Relaxed surfaces of In6Ni13N4PtPd4 (Pmm2)

Miller indices refer to the conventional cell with roughly a = 3.9 Å, b = 3.9 Å, c = 23.4 Å. A slab's termination, or an adsorbate's site, needn't be the most stable one. Unless it was free, the lattice is the bulk crystal's, which may come from another functional.

A (001) slab (6 In, 4 N, 13 Ni, 4 Pd and 1 Pt atoms, net moment 1.4 μB), relaxed in r2SCAN with the first 14 atoms held:
28
Lattice="3.8384 0 0 0 3.8719 0 0 0 35.9041" pbc="T T F"
Pd 1.919 0 13.303
Pd 0 1.936 13.328
In 0 0 15.255
Ni 1.919 1.936 15.38
Ni 1.919 0 17.235
Ni 0 1.936 17.238
N 1.919 1.936 17.241
In 0 0 19.145
Ni 1.919 1.936 19.138
Ni 1.919 0 21.064
Ni 0 1.936 21.063
N 1.919 1.936 21.062
In 0 0 22.974
Ni 1.919 1.936 22.966
In 0 0 7.069
Pt 1.919 1.936 7.334
Pd 1.919 0 9.22
Ni 0 1.936 9.183
In 0 0 11.229
Pd 1.919 1.936 11.181
Ni 1.919 0 24.883
Ni 0 1.936 24.883
N 1.919 1.936 24.875
In 0 0 26.817
Ni 1.919 1.936 26.795
Ni 1.919 0 28.615
Ni 0 1.936 28.615
N 1.919 1.936 28.711
